Relaxed structures from a DFT study of P on Ga's site in GaP (F-43m)

They can include metastable forms and reference structures, such as a clean host or a free molecule. Learned potentials proposed many of the starting structures, and made any amorphous part.

A periodic cell (Ga127P129, charge +2), relaxed in r2SCAN:
256
Lattice="-10.9039 10.9039 10.9039 10.9039 -10.9039 10.9039 10.9039 10.9039 -10.9039" pbc="T T T"
Ga 10.844 8.17 -8.17
Ga 8.17 10.845 -8.17
P 6.808 6.809 -6.809
P 12.266 6.839 -6.839
P 9.537 9.538 -6.792
P 6.838 12.267 -6.839
Ga 10.895 5.461 -5.461
Ga 5.461 10.895 -5.461
Ga 5.443 5.444 -5.444
Ga 8.162 8.162 -5.433
P 6.808 4.084 -4.084
P 12.265 4.1 -4.1
P 4.083 6.809 -4.084
P 9.539 6.812 -4.084
P 6.812 9.539 -4.084
P 4.099 12.266 -4.1
Ga 5.453 2.719 -2.719
Ga 10.902 2.732 -2.732
Ga 16.336 2.741 -2.741
Ga 8.173 5.446 -2.721
Ga 2.718 5.454 -2.719
Ga 13.624 5.458 -2.73
Ga 5.445 8.174 -2.721
Ga 10.9 8.176 -2.718
Ga 2.732 10.903 -2.732
Ga 8.176 10.901 -2.718
Ga 5.457 13.625 -2.73
Ga 2.741 16.336 -2.741
P 6.822 1.363 -1.363
P 12.263 1.366 -1.366
P 17.696 1.366 -1.366
P 4.064 4.065 -1.363
P 9.542 4.089 -1.363
P 14.987 4.092 -1.364
P 1.363 6.823 -1.363
P 6.804 6.804 -1.362
P 12.266 6.815 -1.362
P 4.089 9.542 -1.363
P 9.537 9.538 -1.36
P 1.366 12.263 -1.366
P 6.814 12.267 -1.362
P 4.091 14.988 -1.364
P 1.365 17.696 -1.366
P 1.298 1.299 -1.299
P -0.001 0 0
Ga 5.476 0 0
Ga 10.903 0 0
Ga 16.33 0 0
Ga 8.185 2.728 0.003
Ga 13.622 2.728 -0.003
Ga 5.442 5.442 0.008
Ga -0.001 5.477 0
Ga 10.903 5.452 0
Ga 2.727 8.186 0.003
Ga 8.171 8.172 0.001
Ga -0.001 10.904 0
Ga 5.451 10.904 0
Ga 2.727 13.622 -0.003
Ga -0.001 16.331 0
Ga 2.733 2.734 0.059
P 1.299 -1.299 1.299
P -1.3 1.299 1.299
P 6.822 -1.363 1.363
P 12.263 -1.366 1.366
P 17.696 -1.366 1.366
P 4.111 1.366 1.366
P 9.544 1.366 1.366
P 14.984 1.363 1.363
P 1.365 4.112 1.366
P 6.819 4.092 1.364
P 12.265 4.089 1.363
P -1.364 6.823 1.363
P 4.091 6.82 1.364
P 9.54 6.815 1.362
P 1.366 9.544 1.366
P 6.814 9.541 1.362
P -1.367 12.263 1.366
P 4.089 12.266 1.363
P 1.363 14.985 1.363
P -1.367 17.696 1.366
Ga 5.453 -2.719 2.719
Ga 10.902 -2.732 2.732
Ga 16.336 -2.741 2.741
Ga 8.185 0.003 2.728
Ga 13.622 -0.003 2.728
Ga 2.733 0.059 2.734
Ga 0.058 2.734 2.734
Ga 5.471 2.741 2.741
Ga 10.904 2.732 2.732
Ga 16.354 2.719 2.719
Ga 13.634 5.446 2.721
Ga -2.719 5.454 2.719
Ga 2.741 5.471 2.741
Ga 8.182 5.458 2.73
Ga 0.003 8.186 2.728
Ga 5.457 8.183 2.73
Ga 10.907 8.176 2.718
Ga -2.733 10.903 2.732
Ga 2.732 10.905 2.732
Ga 8.176 10.907 2.718
Ga -0.004 13.622 2.728
Ga 5.445 13.634 2.721
Ga -2.742 16.337 2.741
Ga 2.718 16.354 2.719
P 6.808 -4.084 4.084
P 12.265 -4.099 4.099
P 4.064 -1.363 4.065
P 9.542 -1.363 4.089
P 14.987 -1.364 4.092
P 1.365 1.366 4.112
P 6.819 1.364 4.092
P 12.265 1.363 4.089
P -1.363 4.065 4.065
P 4.095 4.095 4.095
P 9.541 4.1 4.099
P 14.999 4.084 4.084
P -4.084 6.809 4.084
P 1.364 6.82 4.092
P 6.819 6.82 4.095
P 12.268 6.812 4.084
P -1.364 9.542 4.089
P 4.099 9.542 4.099
P 9.54 9.541 4.081
P -4.1 12.266 4.099
P 1.363 12.266 4.089
P 6.812 12.268 4.084
P -1.365 14.988 4.092
P 4.083 14.999 4.084
Ga 5.443 -5.444 5.444
Ga 8.173 -2.721 5.446
Ga 5.442 0.008 5.442
Ga 13.634 2.721 5.446
Ga -5.444 5.444 5.444
Ga 0.008 5.442 5.442
Ga -2.721 8.173 5.446
Ga 2.72 13.634 5.446
Ga 10.895 -5.461 5.461
Ga 2.718 -2.719 5.454
Ga 13.624 -2.73 5.458
Ga -0.001 0 5.477
Ga 10.903 0 5.452
Ga -2.719 2.719 5.454
Ga 2.741 2.742 5.471
Ga 8.182 2.73 5.458
Ga 5.459 5.46 5.46
Ga 10.912 5.461 5.461
Ga 2.73 8.183 5.458
Ga 8.184 8.185 5.45
Ga -5.462 10.895 5.461
Ga -0.001 10.904 5.452
Ga 5.461 10.912 5.461
Ga -2.731 13.625 5.458
P 6.808 -6.809 6.809
P 12.266 -6.839 6.839
P 4.083 -4.084 6.809
P 9.539 -4.084 6.812
P 1.363 -1.363 6.823
P 6.804 -1.362 6.804
P 12.266 -1.362 6.814
P -1.364 1.363 6.823
P 4.091 1.364 6.82
P 9.54 1.362 6.814
P -4.084 4.084 6.809
P 1.364 4.092 6.82
P 6.819 4.095 6.82
P 12.268 4.084 6.812
P -6.809 6.809 6.809
P -1.362 6.804 6.804
P 4.095 6.82 6.82
P 9.541 6.839 6.839
P -4.084 9.539 6.812
P 1.361 9.541 6.814
P 6.838 9.541 6.839
P -6.839 12.267 6.839
P -1.362 12.267 6.814
P 4.083 12.268 6.812
Ga 10.845 -8.17 8.17
Ga 8.162 -5.433 8.162
Ga 5.445 -2.721 8.173
Ga 10.9 -2.718 8.176
Ga 2.727 0.003 8.185
Ga 8.171 0.001 8.172
Ga 0.003 2.728 8.186
Ga 5.457 2.73 8.183
Ga 10.907 2.718 8.176
Ga -2.721 5.446 8.174
Ga 2.73 5.458 8.183
Ga 8.184 5.45 8.185
Ga -5.433 8.162 8.162
Ga 0.001 8.172 8.172
Ga 5.45 8.185 8.185
Ga 10.962 8.17 8.17
Ga -8.171 10.845 8.17
Ga -2.719 10.901 8.176
Ga 2.718 10.907 8.176
Ga 8.17 10.963 8.17
P 9.537 -6.792 9.538
P 6.812 -4.084 9.539
P 4.089 -1.363 9.542
P 9.537 -1.359 9.538
P 1.366 1.366 9.544
P 6.814 1.362 9.541
P -1.364 4.089 9.542
P 4.099 4.1 9.542
P 9.54 4.081 9.54
P -4.084 6.812 9.539
P 1.361 6.815 9.541
P 6.838 6.839 9.541
P -6.793 9.538 9.538
P -1.36 9.538 9.538
P 4.08 9.541 9.54
P 9.604 9.605 9.605
Ga 8.17 -8.17 10.845
Ga -8.171 8.17 10.845
Ga 5.461 -5.461 10.895
Ga 2.731 -2.732 10.903
Ga 8.176 -2.718 10.901
Ga -0.001 0 10.904
Ga 5.451 0 10.904
Ga -2.733 2.732 10.903
Ga 2.732 2.732 10.905
Ga 8.176 2.718 10.907
Ga -5.462 5.461 10.895
Ga -0.001 5.452 10.904
Ga 5.461 5.461 10.912
Ga -2.719 8.176 10.901
Ga 2.718 8.176 10.907
Ga 8.17 8.17 10.963
P 6.838 -6.839 12.266
P 4.099 -4.099 12.266
P 1.366 -1.366 12.263
P 6.814 -1.362 12.267
P -1.367 1.366 12.263
P 4.089 1.363 12.266
P -4.1 4.1 12.266
P 1.363 4.089 12.266
P 6.812 4.084 12.268
P -6.839 6.839 12.266
P -1.362 6.815 12.267
P 4.083 6.812 12.268
Ga 5.457 -2.73 13.625
Ga 2.727 -0.003 13.622
Ga -0.004 2.728 13.622
Ga 5.445 2.721 13.634
Ga 2.72 5.446 13.634
Ga -2.731 5.458 13.625
P 4.091 -1.364 14.988
P 1.363 1.363 14.985
P -1.365 4.092 14.988
P 4.083 4.084 14.999
Ga 2.741 -2.741 16.337
Ga -0.001 0 16.331
Ga -2.742 2.741 16.337
Ga 2.718 2.719 16.354
P 1.365 -1.366 17.696
P -1.367 1.366 17.696

A periodic cell (Ga127P129, charge +1, net moment 1 μB), relaxed in r2SCAN:
256
Lattice="-10.9039 10.9039 10.9039 10.9039 -10.9039 10.9039 10.9039 10.9039 -10.9039" pbc="T T T"
Ga 10.902 8.18 -8.178
Ga 8.179 10.909 -8.174
P 6.822 6.816 -6.807
P 12.266 6.818 -6.816
P 9.54 9.543 -6.814
P 6.819 12.275 -6.809
Ga 16.352 5.45 -5.451
Ga 10.903 5.459 -5.452
Ga 8.181 8.181 -5.447
Ga 5.454 10.909 -5.449
P 6.809 4.097 -4.087
P 12.267 4.095 -4.09
P 4.086 6.818 -4.088
P 9.543 6.818 -4.085
P 6.814 9.543 -4.088
P 4.099 12.279 -4.087
Ga 5.447 2.73 -2.73
Ga 10.899 2.744 -2.729
Ga 8.176 5.459 -2.725
Ga 13.63 5.457 -2.724
Ga 5.451 8.18 -2.726
Ga 10.905 8.18 -2.724
Ga 2.731 10.91 -2.727
Ga 8.176 10.903 -2.723
Ga 5.465 13.644 -2.721
P 6.814 1.363 -1.364
P 12.264 1.379 -1.364
P 17.717 1.362 -1.36
P 4.087 4.089 -1.362
P 9.539 4.095 -1.361
P 14.992 4.091 -1.363
P 1.363 6.814 -1.364
P 6.812 6.818 -1.362
P 12.267 6.817 -1.361
P 4.089 9.543 -1.364
P 9.536 9.54 -1.359
P 6.815 12.268 -1.36
P 4.086 14.992 -1.363
P 1.36 17.718 -1.361
Ga -0.002 0.007 0.007
Ga 16.358 0.003 0.005
Ga 2.726 2.723 -0.002
Ga 8.181 2.725 -0.005
Ga 13.637 2.736 0.009
Ga 5.454 5.451 -0.002
Ga 10.904 5.457 0.002
Ga 2.726 8.177 -0.005
Ga 8.17 8.179 0.007
Ga 5.448 10.904 0.003
Ga 10.899 10.903 0.001
Ga 2.723 13.627 0.002
Ga 8.173 13.626 0.005
Ga 5.44 16.347 0.009
Ga 2.719 19.081 0.002
P 9.544 1.334 1.335
P 1.361 -1.361 1.364
P 17.72 -1.36 1.367
P -1.363 1.375 1.374
P 4.092 1.36 1.36
P 14.994 1.365 1.366
P 1.362 4.089 1.362
P 6.817 4.084 1.36
P 12.265 4.091 1.364
P 4.088 6.815 1.362
P 9.537 6.816 1.364
P 1.363 9.542 1.358
P 6.801 9.54 1.374
P 12.262 9.54 1.362
P 4.084 12.264 1.368
P 9.537 12.265 1.367
P 1.362 14.993 1.363
P 6.811 14.99 1.366
P -1.364 17.722 1.362
P 4.086 17.719 1.364
Ga 10.905 -2.728 2.734
Ga 16.368 -2.723 2.74
Ga 2.727 0 2.724
Ga 8.184 -0.007 2.723
Ga 13.634 0.003 2.73
Ga 0.003 2.74 2.741
Ga 5.455 2.722 2.723
Ga 10.907 2.712 2.713
Ga 16.359 2.73 2.73
Ga 2.733 5.443 2.716
Ga 8.177 5.449 2.724
Ga -2.723 5.457 2.727
Ga 13.63 5.454 2.73
Ga -0.005 8.182 2.708
Ga 5.437 8.173 2.741
Ga 10.9 8.179 2.726
Ga 2.719 10.9 2.727
Ga 8.171 10.901 2.73
Ga -0.006 13.634 2.722
Ga 5.447 13.626 2.73
Ga 2.723 16.354 2.73
P 12.267 -4.09 4.092
P 4.099 -1.364 4.077
P 9.542 -1.365 4.091
P 14.995 -1.36 4.092
P 1.364 1.364 4.091
P 6.819 1.358 4.081
P 12.268 1.362 4.089
P -1.36 4.118 4.118
P 4.09 4.087 4.087
P 9.541 4.078 4.077
P 14.996 4.092 4.093
P -4.09 6.817 4.09
P 1.36 6.817 4.074
P 6.813 6.813 4.091
P 12.263 6.814 4.088
P 4.059 9.537 4.118
P 9.538 9.54 4.09
P -1.376 9.553 4.059
P 1.36 12.267 4.09
P 6.806 12.262 4.094
P -1.362 15.001 4.085
P 4.084 14.988 4.093
Ga 2.731 -2.725 5.446
Ga 5.454 -0.002 5.447
Ga 2.73 2.722 5.449
Ga 8.179 2.723 5.447
Ga 5.454 5.447 5.449
Ga 10.901 5.446 5.446
Ga -2.76 8.234 5.42
Ga -0.057 10.937 5.42
Ga -2.743 13.654 5.436
Ga 10.899 -5.453 5.454
Ga 16.352 -5.446 5.453
Ga 8.176 -2.728 5.454
Ga 13.629 -2.722 5.454
Ga 0.001 -0.001 5.452
Ga 10.905 0 5.454
Ga -2.72 2.73 5.46
Ga 13.631 2.729 5.453
Ga -5.452 5.457 5.457
Ga 0.039 5.47 5.467
Ga 2.707 8.138 5.466
Ga 8.178 8.176 5.452
Ga 13.622 8.178 5.452
Ga 5.447 10.897 5.46
Ga 10.9 10.899 5.457
Ga 2.719 13.629 5.457
Ga 8.171 13.626 5.455
P 12.263 -6.813 6.816
P 4.089 -4.088 6.813
P 9.536 -4.092 6.816
P 1.365 -1.364 6.812
P 6.814 -1.364 6.813
P 12.269 -1.359 6.816
P -1.362 1.362 6.818
P 4.091 1.361 6.813
P 9.54 1.362 6.813
P -4.062 4.118 6.819
P 1.37 4.088 6.827
P 6.816 4.086 6.812
P 12.265 4.088 6.813
P 4.088 6.807 6.827
P 9.54 6.812 6.812
P 14.986 6.814 6.814
P -1.353 6.914 6.827
P 1.263 9.53 6.826
P 6.815 9.539 6.818
P 12.263 9.538 6.818
P -4.12 9.553 6.803
P 4.059 12.238 6.819
P -1.376 12.297 6.804
P 9.538 12.266 6.816
P 6.801 14.982 6.817
P -0.038 8.215 8.141
Ga -2.76 10.936 8.123
Ga 10.9 -8.178 8.178
Ga 8.17 -5.458 8.177
Ga 13.629 -5.452 8.176
Ga 5.45 -2.725 8.176
Ga 10.905 -2.728 8.176
Ga 2.725 -0.001 8.175
Ga 8.181 -0.004 8.175
Ga 0.001 2.719 8.18
Ga 5.464 2.713 8.176
Ga 10.902 2.726 8.176
Ga 2.757 5.42 8.189
Ga -2.713 5.47 8.218
Ga 8.178 5.451 8.175
Ga 13.623 5.45 8.179
Ga -5.471 8.182 8.175
Ga 5.458 8.176 8.18
Ga 10.9 8.176 8.18
Ga 2.707 10.89 8.218
Ga 8.178 10.904 8.181
Ga 5.437 13.616 8.183
P -1.353 9.529 9.442
P 12.263 -9.539 9.542
P 9.537 -6.816 9.54
P 6.812 -4.09 9.539
P 4.086 -1.363 9.538
P 9.543 -1.366 9.539
P 1.363 1.36 9.542
P 6.822 1.355 9.541
P 12.266 1.365 9.539
P -1.353 4.088 9.55
P 9.54 4.091 9.538
P -4.106 6.817 9.54
P 6.816 6.814 9.542
P -6.822 9.542 9.542
P 4.089 9.53 9.549
P 9.54 9.544 9.545
P 4.109 4.068 9.551
P 1.442 6.735 9.622
Ga 8.177 -8.175 10.907
Ga 10.904 -5.453 10.899
Ga 5.454 -5.45 10.906
Ga 2.725 -2.724 10.905
Ga 8.176 -2.726 10.898
Ga 5.448 -0.001 10.898
Ga 10.903 0.001 10.898
Ga 2.728 2.717 10.907
Ga 8.177 2.729 10.898
Ga 0.009 5.42 10.937
Ga 5.46 5.449 10.907
Ga 10.9 5.452 10.905
Ga -2.713 8.138 10.887
Ga 2.757 8.168 10.937
Ga 8.178 8.182 10.905
Ga -5.452 10.9 10.899
Ga 0.039 10.89 10.887
P -4.062 9.537 12.239
P 6.817 -6.812 12.272
P 4.087 -4.09 12.267
P 9.539 -4.09 12.262
P 6.809 -1.365 12.259
P 4.089 1.358 12.268
P 9.542 1.367 12.259
P 1.371 4.068 12.289
P 6.819 4.088 12.268
P -1.353 6.807 12.268
P 4.109 6.805 12.289
P 1.37 9.53 12.268
Ga 5.447 -2.721 13.626
Ga 2.719 -0.001 13.628
Ga 8.161 0.016 13.606
Ga -0.004 2.713 13.644
Ga 5.445 2.731 13.625
Ga -2.73 5.447 13.634
Ga 2.728 5.449 13.639
Ga 8.178 5.458 13.628
Ga -5.439 8.173 13.616
P 4.08 -1.365 14.989
P 1.361 1.355 15.001
P 6.808 1.369 14.987
P -1.367 4.086 14.995
P 4.089 4.088 14.999
P -4.089 6.813 14.993
Ga 5.427 0.016 16.34
Ga 2.719 2.729 16.357
P 4.08 1.367 17.721
Ga 2.718 0.001 19.082

A periodic cell (Ga127P129), relaxed in r2SCAN:
256
Lattice="-10.9039 10.9039 10.9039 10.9039 -10.9039 10.9039 10.9039 10.9039 -10.9039" pbc="T T T"
P 12.26 6.845 -6.844
P 9.539 9.541 -6.802
P 6.844 12.262 -6.844
Ga 10.902 5.466 -5.468
Ga 8.169 8.17 -5.448
P 12.265 4.099 -4.099
P 9.54 6.815 -4.09
P 14.989 6.812 -4.089
P 6.814 9.542 -4.09
P 12.266 9.538 -4.085
P 4.098 12.266 -4.099
P 9.537 12.267 -4.085
P 6.811 14.99 -4.089
Ga 5.452 2.726 -2.725
Ga 10.905 2.73 -2.732
Ga 8.177 5.45 -2.727
Ga 13.632 5.448 -2.724
Ga 2.725 5.453 -2.725
Ga 5.449 8.178 -2.727
Ga 10.903 8.176 -2.723
Ga 8.175 10.904 -2.723
Ga 5.447 13.633 -2.724
P 6.817 1.363 -1.365
P 12.266 1.365 -1.366
P 4.118 4.119 -1.37
P 9.542 4.089 -1.364
P 14.997 4.081 -1.364
P 6.824 6.825 -1.366
P 12.268 6.812 -1.362
P 4.088 9.543 -1.365
P 9.543 9.544 -1.362
P 6.811 12.269 -1.362
P 4.08 14.999 -1.364
P 1.366 1.366 -1.316
Ga 19.081 2.7 -0.06
Ga 2.699 19.083 -0.059
Ga 5.461 0.007 0.008
Ga 10.905 0.001 0.002
Ga 8.18 2.726 -0.001
Ga 13.63 2.724 -0.001
Ga 2.77 2.771 0.008
Ga 16.368 5.436 0
Ga 0.006 5.462 0.008
Ga 5.469 5.47 0.004
Ga 10.904 5.452 0.001
Ga 2.726 8.181 -0.001
Ga 8.182 8.184 0.002
Ga 13.633 8.171 0.002
Ga 0 10.906 0.001
Ga 5.45 10.905 0.001
Ga 2.723 13.631 -0.001
Ga 8.17 13.635 0.002
Ga 5.434 16.37 0
P 0.699 0.701 0.701
P 6.817 -1.366 1.364
P 12.266 -1.367 1.366
P 1.365 -1.316 1.367
P -1.318 1.366 1.367
P 4.106 1.37 1.37
P 9.54 1.362 1.362
P 14.992 1.358 1.359
P 1.369 4.107 1.37
P 6.821 4.093 1.362
P 12.267 4.087 1.362
P 4.091 6.822 1.362
P 9.542 6.816 1.363
P 1.361 9.542 1.362
P 6.815 9.544 1.363
P 12.268 9.537 1.364
P -1.368 12.267 1.366
P 4.086 12.268 1.362
P 9.536 12.269 1.364
P 1.357 14.993 1.359
Ga 5.452 -2.725 2.727
Ga 10.905 -2.732 2.731
Ga 19.081 -0.06 2.701
Ga 8.18 -0.002 2.727
Ga 13.63 -0.001 2.725
Ga 5.465 2.732 2.732
Ga 10.903 2.724 2.725
Ga 16.359 2.717 2.717
Ga 13.631 5.448 2.725
Ga -2.726 5.453 2.726
Ga 2.73 5.467 2.732
Ga 8.18 5.453 2.727
Ga -0.003 8.181 2.727
Ga 5.452 8.182 2.727
Ga 10.903 8.178 2.729
Ga -2.733 10.906 2.731
Ga 2.723 10.904 2.725
Ga 8.177 10.904 2.729
Ga -0.003 13.631 2.725
Ga 5.447 13.632 2.725
Ga 2.716 16.36 2.718
Ga -0.061 19.083 2.701
Ga 2.77 0.008 2.772
Ga 0.007 2.771 2.772
P 12.265 -4.1 4.099
P 4.118 -1.371 4.119
P 9.542 -1.365 4.09
P 14.997 -1.365 4.082
P 1.369 1.37 4.108
P 6.821 1.361 4.093
P 12.267 1.361 4.087
P -1.372 4.119 4.119
P 4.087 4.089 4.089
P 9.542 4.085 4.086
P 14.999 4.083 4.084
P 1.36 6.822 4.093
P 6.81 6.811 4.082
P 12.266 6.809 4.087
P -1.366 9.543 4.09
P 4.084 9.543 4.086
P 9.536 9.537 4.092
P -4.101 12.266 4.1
P 1.36 12.268 4.087
P 6.808 12.267 4.087
P -1.366 14.999 4.082
P 4.082 15 4.084
Ga 13.632 -2.724 5.448
Ga 16.368 0 5.436
Ga 13.631 2.725 5.449
Ga -2.728 8.178 5.45
Ga -2.726 13.633 5.448
Ga 2.724 13.632 5.449
Ga 10.902 -5.468 5.466
Ga 2.725 -2.725 5.454
Ga 8.177 -2.727 5.45
Ga 0.006 0.007 5.463
Ga 5.469 0.004 5.471
Ga 10.904 0.001 5.452
Ga -2.726 2.726 5.454
Ga 2.731 2.732 5.467
Ga 8.18 2.726 5.453
Ga 0.002 5.47 5.471
Ga 5.45 5.451 5.451
Ga 10.897 5.451 5.451
Ga 16.353 5.45 5.451
Ga 2.725 8.182 5.453
Ga 8.167 8.169 5.452
Ga 13.617 8.176 5.457
Ga 0 10.905 5.452
Ga 5.45 10.899 5.451
Ga 10.9 10.901 5.457
Ga 8.175 13.618 5.457
Ga 5.449 16.354 5.451
P 12.26 -6.845 6.845
P 9.541 -4.09 6.815
P 14.989 -4.09 6.812
P 6.824 -1.366 6.826
P 12.268 -1.363 6.812
P 4.091 1.361 6.823
P 9.542 1.363 6.817
P 1.36 4.093 6.823
P 6.81 4.082 6.811
P 12.266 4.087 6.81
P -1.368 6.826 6.826
P 4.081 6.811 6.811
P 9.531 6.804 6.805
P 14.988 6.812 6.813
P -4.092 9.542 6.815
P 1.362 9.543 6.817
P 6.803 9.532 6.805
P 12.231 9.511 6.821
P 9.51 12.232 6.822
P -6.846 12.262 6.845
P -1.364 12.269 6.812
P 4.086 12.267 6.81
P -4.091 14.99 6.812
P 6.811 14.989 6.813
Ga 8.169 -5.448 8.171
Ga 5.448 -2.727 8.179
Ga 10.903 -2.723 8.176
Ga 2.725 -0.001 8.182
Ga 8.182 0.002 8.184
Ga 13.633 0.002 8.172
Ga -0.003 2.727 8.182
Ga 5.452 2.726 8.182
Ga 10.902 2.729 8.179
Ga -2.728 5.45 8.179
Ga 2.725 5.453 8.182
Ga 8.167 5.451 8.169
Ga 13.616 5.457 8.176
Ga -5.45 8.17 8.171
Ga 0.001 8.184 8.184
Ga 5.45 8.168 8.169
Ga 10.8 8.215 8.215
Ga 8.213 10.801 8.215
Ga -2.724 10.904 8.176
Ga 2.728 10.904 8.179
Ga 5.455 13.618 8.176
P 9.54 -6.802 9.541
P 6.813 -4.09 9.542
P 12.266 -4.086 9.539
P 4.088 -1.365 9.544
P 9.543 -1.363 9.544
P 1.361 1.362 9.542
P 6.815 1.363 9.544
P 12.268 1.363 9.538
P -1.366 4.09 9.544
P 4.084 4.085 9.544
P 9.536 4.091 9.538
P -4.092 6.815 9.542
P 1.362 6.816 9.544
P 6.803 6.804 9.533
P 12.231 6.821 9.512
P -6.804 9.541 9.541
P -1.364 9.544 9.544
P 4.09 9.537 9.538
P 6.82 12.232 9.512
P 9.627 9.628 9.629
Ga 8.213 8.215 10.802
Ga 8.175 -2.723 10.905
Ga 0 0.001 10.907
Ga 5.451 0.001 10.905
Ga 2.723 2.724 10.905
Ga 8.177 2.729 10.904
Ga 0 5.452 10.905
Ga 5.45 5.451 10.899
Ga 10.9 5.457 10.901
Ga -2.724 8.176 10.905
Ga 2.728 8.178 10.904
Ga 5.455 10.901 10.902
P 9.511 6.821 12.233
P 6.82 9.511 12.233
P 6.844 -6.845 12.262
P 4.098 -4.1 12.267
P 9.537 -4.086 12.268
P 6.811 -1.363 12.27
P 4.086 1.361 12.269
P -4.101 4.099 12.267
P 1.36 4.087 12.269
P 6.808 4.087 12.268
P -6.846 6.845 12.262
P -1.364 6.812 12.27
P 4.086 6.809 12.268
Ga 5.447 -2.725 13.633
Ga 2.723 -0.001 13.632
Ga -0.003 2.724 13.632
Ga 5.447 2.725 13.633
Ga -2.726 5.448 13.633
Ga 2.724 5.448 13.632
Ga 8.175 5.457 13.618
Ga 5.455 8.176 13.618
P 6.811 -4.09 14.991
P 4.08 -1.365 14.999
P 1.357 1.358 14.994
P -1.366 4.082 14.999
P 4.082 4.083 15.001
P -4.091 6.812 14.991
P 6.811 6.812 14.99
Ga 5.434 -0.001 16.37
Ga 2.716 2.717 16.361
Ga 5.449 5.45 16.355
Ga 2.699 -0.061 19.083
Ga -0.062 2.7 19.083
